FrKLiAuTe2 (P3m1)

This crystal was derived from FrKAg2Te2 (P-3m1; itself a constructed crystal) by making a 1 + 1 superlattice of Ag and Au (0001) planes (on the ordered crystal's own axes), then replacing Ag by Li.

r2SCAN: meta-GGA DFT (VASP), gave the structure
HSE06: hybrid DFT (VASP), at the r2SCAN geometry
PBEsol: plane-wave DFT (VASP), relaxed for itself
PET-MAD-S 1.6: machine-learned potential, relaxed for itself

Computing times, on virtual CPUs of a shared Intel Xeon server
Method | k-points | One run
r2SCAN (VASP) | 6×6×3 | 4.8 min on 1 CPU
PBEsol (VASP) | 6×6×3 | 70 s on 1 CPU
HSE06 (VASP) | 4×4×2 | 98 s on 8 CPUs
PET-MAD-S 1.6 | n/a | under 1 s on 1 CPU
One run is the wall time to compute the 6-atom cell from scratch, at fixed geometry with those k-points, plus any analysis of its bands, orbitals and charges, which differs between methods.

Spin-orbit coupling is left out of the properties listed below, though the crystal holds Te.

The crystal is trigonal, P3m1 (No. 156), with a = 4.759 Å, c = 10.645 Å. Its sites are K 1a (0, 0, 0.5006); Au 1c (2/3, 1/3, 0.2751); Li 1b (1/3, 2/3, 0.7229); Te 1c (2/3, 1/3, 0.7261), 1b (1/3, 2/3, 0.2746); Fr 1a (0, 0, 0.0007).

Method | Band gap (eV) | Formation energy (eV/atom) | Volume per atom (Å³) | Bulk modulus (GPa)
r2SCAN | 0.00 | −0.981 | 34.80 | n/a
HSE06 | 0.22 | n/a | n/a | n/a
PBEsol | 0.00 | −0.800 | 33.52 | n/a
PET-MAD-S 1.6 | n/a | −0.967 | 34.44 | 24

It has no band gap in r2SCAN. The hybrid B3LYP in the program VASP has no result, as it ends with partly filled bands, in which exact exchange at long range can trap a run.

At 0 K, PET-MAD-S 1.6 finds no imaginary vibration in a supercell of 24 atoms.